Relaxed surfaces of SnZn15Te16 (I-43m)

Miller indices refer to the conventional cell with roughly a = 12.3 Å. A slab's termination, or an adsorbate's site, needn't be the most stable one. Unless it was free, the lattice is the bulk crystal's, which may come from another functional.

A (110) slab (2 Sn, 32 Te and 30 Zn atoms), relaxed in r2SCAN+rVV10 with the first 31 atoms held:
64
Lattice="10.6438 0 0 -3.5479 10.0351 0 0 0 29.5291" pbc="T T F"
Zn 3.61 1.281 11.48
Te 6.246 1.263 11.511
Zn 0.004 3.831 11.48
Zn 7.1 6.198 11.49
Te -0.891 6.31 11.511
Zn 3.477 8.76 11.49
Te 2.656 3.757 11.566
Sn 0 0 13.698
Te 3.01 0 13.698
Zn 7.025 2.55 13.698
Te -1.003 2.837 13.698
Zn 3.548 5.018 13.698
Te 6.18 5.047 13.698
Zn 0.062 7.473 13.698
Te 2.698 7.509 13.698
Te 2.656 3.757 15.831
Zn 3.61 1.281 15.917
Te 6.246 1.263 15.886
Zn 0.004 3.831 15.917
Zn 7.1 6.198 15.907
Te -0.891 6.31 15.886
Zn 3.477 8.76 15.907
Te 6.093 8.616 16.156
Zn 7.096 2.509 18.044
Te 9.728 2.494 18.018
Zn 3.552 5.024 17.962
Zn 0 7.526 18.044
Te -0.891 10.003 18.018
Zn 0.004 0.006 18.125
Te 6.204 4.986 18.069
Te 2.632 7.511 18.069
Te 6.234 8.817 6.942
Te 6.27 1.295 7.062
Te 2.727 3.856 7.09
Te -0.869 6.343 7.062
Zn 3.808 1.612 7.783
Zn 0.251 4.128 7.783
Zn 7.299 6.604 7.767
Zn 3.794 9.083 7.767
Zn 7.062 9.987 9.144
Zn 7.096 2.435 9.273
Zn 3.51 4.964 9.342
Zn -0.07 7.502 9.273
Te 9.75 2.462 9.394
Te 6.176 4.918 9.381
Te 2.578 7.462 9.381
Te -0.929 10.013 9.394
Te 6.096 8.622 11.21
Te 2.641 3.735 20.071
Zn 3.51 1.225 20.207
Te 6.187 1.188 20.156
Zn -0.015 3.717 20.207
Te -0.942 6.229 20.156
Zn 7.029 6.232 20.269
Zn 3.532 8.704 20.269
Te 6.188 8.751 20.254
Zn 0.272 0.385 21.823
Zn 7.355 2.839 21.773
Zn 0.225 7.881 21.773
Te 2.753 0.118 22.47
Te -0.806 2.635 22.47
Te 6.254 5.065 22.479
Te 2.691 7.585 22.479
Sn 3.344 4.729 22.734

A (100) slab (2 Sn, 32 Te and 30 Zn atoms), relaxed in r2SCAN+rVV10 with the first 40 atoms held:
64
Lattice="12.2904 0 0 0 12.2904 0 0 0 29.2405" pbc="T T F"
Zn 0 0 11.548
Zn 6.145 0 11.548
Zn 3.015 3.015 11.54
Zn 0 6.145 11.548
Sn 6.145 6.145 11.548
Zn 9.276 9.276 11.54
Zn 9.276 3.015 11.555
Zn 3.015 9.276 11.555
Te 1.508 1.508 13.092
Te 7.653 1.544 13.055
Te 10.746 4.638 13.055
Te 1.544 7.653 13.055
Te 4.638 10.746 13.055
Te 10.783 10.783 13.092
Te 4.408 4.408 13.285
Te 7.883 7.883 13.285
Zn 3.13 0.008 14.563
Zn 0.008 3.13 14.563
Zn 12.283 9.16 14.563
Zn 9.16 12.283 14.563
Zn 6.153 3.015 14.678
Zn 9.276 6.138 14.678
Zn 3.015 6.153 14.678
Zn 6.138 9.276 14.678
Te 10.553 1.738 15.955
Te 1.738 10.553 15.955
Te 7.653 4.638 16.149
Te 4.638 7.653 16.149
Te 4.601 1.508 16.185
Te 1.508 4.601 16.185
Te 10.783 7.689 16.185
Te 7.689 10.783 16.185
Sn 0 0 17.693
Zn 6.145 0 17.693
Zn 3.13 3.13 17.685
Zn 9.16 3.13 17.7
Zn 0 6.145 17.693
Zn 6.145 6.145 17.693
Zn 3.13 9.16 17.7
Zn 9.16 9.16 17.685
Te 1.33 1.33 6.989
Te 10.961 10.961 6.989
Zn 2.795 0.533 8.885
Zn 0.533 2.795 8.885
Zn 11.758 9.496 8.885
Zn 9.496 11.758 8.885
Te 10.696 1.595 9.975
Te 1.595 10.696 9.975
Te 4.744 1.671 10.054
Te 1.671 4.744 10.054
Te 10.619 7.547 10.054
Te 7.547 10.619 10.054
Te 7.816 1.402 19.187
Te 10.889 4.474 19.187
Te 1.402 7.816 19.187
Te 4.474 10.889 19.187
Te 4.551 4.551 19.265
Te 7.74 7.74 19.265
Zn 6.678 3.351 20.356
Zn 8.94 5.613 20.356
Zn 3.351 6.678 20.356
Zn 5.613 8.94 20.356
Te 7.475 4.816 22.251
Te 4.816 7.475 22.251

A (110) slab (2 Sn, 32 Te and 30 Zn atoms), relaxed in r2SCAN+rVV10 with the first 32 atoms held:
64
Lattice="10.6438 0 0 -3.5479 10.0351 0 0 0 29.8549" pbc="T T F"
Sn 0 0 11.567
Te 3.01 0 11.567
Zn 7.025 2.55 11.567
Te -1.003 2.837 11.567
Zn 3.548 5.018 11.567
Te 6.18 5.047 11.567
Zn 0.062 7.473 11.567
Te 2.698 7.509 11.567
Te 2.656 3.757 13.699
Zn 3.61 1.281 13.786
Te 6.246 1.263 13.754
Zn 0.004 3.831 13.786
Zn 7.1 6.198 13.775
Te -0.891 6.31 13.754
Zn 3.477 8.76 13.775
Te 6.093 8.616 14.024
Zn 3.552 5.024 15.831
Zn 7.096 2.509 15.912
Te 9.728 2.494 15.887
Te 6.204 4.986 15.938
Zn 0 7.526 15.912
Te 2.632 7.511 15.938
Te -0.891 10.003 15.887
Zn 0.004 0.006 15.994
Te 2.545 3.599 17.8
Zn 3.552 1.181 18.049
Zn -0.071 3.743 18.049
Zn 7.158 6.299 18.039
Zn 3.552 8.848 18.039
Te 6.204 1.293 18.07
Te -0.849 6.28 18.07
Te 6.204 8.774 18.125
Te 2.762 0.152 7.08
Te -0.777 2.655 7.08
Te 6.247 5.016 7.056
Te 2.647 7.562 7.056
Zn 0.274 0.388 7.715
Zn 7.392 2.828 7.776
Zn 3.783 5.349 7.791
Zn 0.202 7.912 7.776
Te 6.09 8.613 9.017
Zn 3.605 1.257 9.302
Zn -0.017 3.818 9.302
Zn 7.047 6.163 9.282
Zn 3.461 8.698 9.282
Te 6.253 1.216 9.424
Te -0.938 6.301 9.424
Te 2.638 3.73 9.451
Te 9.734 2.47 20.203
Te 6.277 4.997 20.176
Te 2.619 7.584 20.176
Te -0.916 10 20.203
Zn 7.07 2.45 20.321
Zn -0.047 7.483 20.321
Zn 7.071 10.001 20.326
Sn 3.328 4.706 20.536
Zn 7.395 6.654 21.845
Zn 3.809 9.19 21.845
Zn 3.591 1.458 22.126
Zn 0.177 3.872 22.126
Te 6.189 1.359 22.533
Te -0.782 6.288 22.533
Te 6.276 8.875 22.565
Te 2.231 3.155 23.453

A (321) slab (4 Sn, 64 Te and 60 Zn atoms), relaxed in r2SCAN+rVV10 with the first 64 atoms held:
128
Lattice="10.6438 0 0 -3.5479 26.5504 0 0 0 29.8156" pbc="T T F"
Zn 7.158 5.165 12.044
Te 9.794 5.199 12.033
Te 6.204 11.834 11.991
Zn 3.552 11.932 12.048
Te 2.656 18.452 12.013
Te -0.849 25.131 12.01
Zn 7.158 25.138 11.975
Zn 0.004 18.523 12.102
Te 2.545 22.509 12.633
Zn 0 2.845 12.848
Te 2.632 2.873 12.838
Zn 3.548 16.12 12.848
Zn -0.071 22.727 12.821
Te -0.849 9.495 12.859
Zn 7.158 9.523 12.883
Te 6.18 16.114 12.877
Te 6.093 0.785 13.562
Zn 7.1 13.728 13.59
Te 6.204 20.418 13.643
Zn 3.477 0.513 13.656
Zn -0.071 7.104 13.71
Te -0.891 13.728 13.704
Zn 3.552 20.306 13.66
Te 2.545 7.05 13.992
Zn 7.1 18.065 14.425
Zn 3.552 4.683 14.548
Te 6.204 4.782 14.492
Zn 0 11.379 14.491
Te 2.632 11.356 14.471
Te -0.891 18.024 14.531
Sn 3.548 24.654 14.491
Te 6.558 24.654 14.491
Zn 7.1 2.45 15.333
Te 9.752 2.351 15.276
Te 6.204 8.97 15.298
Te 2.698 15.649 15.295
Zn 0.062 15.656 15.259
Zn 7.158 22.233 15.329
Te -0.849 22.267 15.317
Zn 3.552 9.041 15.387
Te 6.093 13.027 15.918
Te 2.698 0.013 16.144
Zn 7.096 6.638 16.133
Zn 3.477 13.244 16.106
Zn 0 19.913 16.133
Te 2.632 19.941 16.123
Zn 0.062 0.04 16.168
Te 9.728 6.632 16.162
Te 6.093 17.853 16.846
Zn 0.004 4.246 16.875
Zn 7.1 10.823 16.945
Te -0.891 10.936 16.928
Zn 3.477 17.581 16.941
Te 2.656 4.245 16.989
Zn -0.071 24.172 16.994
Te 2.545 24.118 17.277
Zn 0.004 8.583 17.71
Zn 3.548 1.896 17.775
Te 6.18 1.874 17.756
Te 2.656 8.541 17.816
Te -0.538 15.172 17.775
Sn 7.096 15.172 17.775
Zn 3.552 21.751 17.833
Te 6.204 21.85 17.777
Te 6.526 26.089 6.998
Te -0.725 23.687 7.799
Te 2.62 16.984 7.914
Sn 0.045 15.769 8.027
Zn 4.392 25.87 8.193
Zn -3.158 24.07 8.421
Te 2.699 21.257 8.46
Te 2.842 1.482 8.6
Te 6.325 14.779 8.587
Zn 0.415 0.895 9.053
Zn 3.882 15.152 9.221
Zn 0.299 21.765 9.206
Te -0.749 12.478 9.443
Te 6.164 18.96 9.366
Zn -0.114 25.623 9.476
Zn 3.531 19 9.576
Te 2.591 25.539 9.826
Zn 7.386 12.911 9.981
Te 6.318 3.486 10.139
Zn 3.489 22.984 10.238
Te 2.821 10.027 10.35
Zn 6.896 16.675 10.373
Te 6.168 23.179 10.435
Te -1.01 16.638 10.543
Zn 3.907 2.769 10.585
Zn 0.369 10.535 10.82
Sn 3.442 7.225 11.138
Zn 6.957 20.689 11.119
Te 9.719 0.936 11.244
Zn 7.028 1.221 11.161
Te -1.003 20.809 11.227
Te 6.298 7.615 11.254
Te 2.617 14.235 11.277
Zn -0.065 14.251 11.276
Zn 3.856 6.273 17.997
Zn 0.517 12.776 17.993
Te 6.145 26.032 18.538
Te -0.906 19.525 18.567
Te 6.317 6.2 18.681
Zn 3.959 10.556 18.741
Te 2.933 12.916 18.683
Zn 7.062 19.507 18.709
Zn 7.505 3.841 18.757
Zn 0.467 17.399 18.844
Zn 3.491 26.104 18.797
Te 9.945 3.926 19.432
Te 2.878 16.958 19.438
Te -0.974 23.648 19.391
Zn 0.273 1.54 19.499
Te 6.391 10.639 19.467
Zn 7.029 23.725 19.528
Zn 7.657 8.396 19.56
Te -0.61 8.165 20.178
Te 2.735 1.527 20.255
Te 2.575 21.32 20.257
Zn 3.912 19.133 20.396
Zn 0.223 25.714 20.374
Zn -0.128 21.325 20.481
Te 6.332 18.826 21.093
Zn 3.777 23.418 21.203
Te 2.655 25.756 21.246
Zn 7.374 21.067 21.975
Te 6.212 23.401 21.966
Te -0.902 20.865 22.808

A (211) slab (3 Sn, 48 Te and 45 Zn atoms), relaxed in r2SCAN+rVV10 with the first 48 atoms held:
96
Lattice="10.6438 0 0 0 17.3813 0 0 0 30.5256" pbc="T T F"
Zn 0.062 0 12.063
Te 2.698 0 12.1
Zn 0 4.345 12.117
Te 2.632 4.371 12.102
Zn 0 13.036 12.117
Te 2.632 13.01 12.102
Zn 10.573 8.691 12.158
Te 2.545 8.691 12.445
Te 6.093 2.457 13.207
Te 6.093 14.924 13.207
Zn 3.477 2.208 13.351
Zn 3.552 6.472 13.439
Te 6.204 6.558 13.365
Te 6.204 10.823 13.365
Zn 3.552 10.909 13.439
Zn 3.477 15.173 13.351
Sn 7.096 0 14.625
Te 10.105 0 14.625
Te 9.752 4.32 14.594
Zn 7.1 4.427 14.632
Zn 7.096 8.691 14.625
Zn 7.1 12.954 14.632
Te 9.752 13.062 14.594
Te 9.728 8.691 14.655
Zn 0.004 6.483 15.806
Zn 0.004 10.899 15.806
Zn 0.062 2.219 15.906
Te 2.698 2.187 15.888
Te 2.656 6.503 15.918
Te 2.656 10.878 15.918
Zn 0.062 15.163 15.906
Te 2.698 15.194 15.888
Zn 3.548 4.345 17.134
Te 6.18 4.32 17.119
Zn 3.61 8.691 17.081
Te 6.246 8.691 17.117
Zn 3.548 13.036 17.134
Te 6.18 13.062 17.119
Zn 3.477 0 17.175
Te 6.093 0 17.463
Te 9.641 6.233 18.224
Te 9.641 11.148 18.224
Te 9.752 2.132 18.382
Zn 7.025 6.483 18.368
Zn 7.025 10.899 18.368
Te 9.752 15.249 18.382
Zn 7.1 2.219 18.456
Zn 7.1 15.163 18.456
Te 10.1 0 6.995
Zn 7.962 0 8.208
Te 2.865 2.205 8.214
Te 2.865 15.176 8.214
Zn 0.435 1.716 8.764
Zn 0.435 15.666 8.764
Te 6.345 4.475 9.35
Te 6.345 12.906 9.35
Zn 3.456 0 9.524
Sn 3.456 8.691 9.673
Te 6.238 8.691 9.664
Te 6.16 0 9.877
Zn 3.946 3.815 9.933
Zn 3.946 13.566 9.933
Zn 7.045 2.433 10.77
Te 9.856 6.514 10.815
Te 9.856 10.867 10.815
Zn 7.045 14.948 10.77
Te 9.731 2.173 10.902
Zn 7.234 6.488 10.908
Zn 7.234 10.893 10.908
Te 9.731 15.209 10.902
Te 2.635 4.263 19.599
Te 2.599 8.691 19.59
Te 2.635 13.119 19.599
Te 2.616 0 19.657
Zn 10.643 0 19.671
Zn 10.618 4.268 19.721
Zn 10.618 13.113 19.721
Sn 10.217 8.691 19.899
Zn 3.845 6.433 20.241
Zn 3.845 10.948 20.241
Te 6.108 2.185 20.926
Te 6.297 6.664 20.904
Te 6.297 10.718 20.904
Te 6.108 15.197 20.926
Zn 3.367 2.111 21.117
Zn 3.367 15.27 21.117
Zn 7.361 4.368 21.445
Zn 7.361 13.013 21.445
Zn 7.358 0 21.491
Te 9.806 0 22.201
Te 9.799 4.556 22.174
Te 9.799 12.825 22.174
Zn 0.38 2.334 22.726
Zn 0.38 15.047 22.726
Te 2.729 2.34 23.533
Te 2.729 15.041 23.533
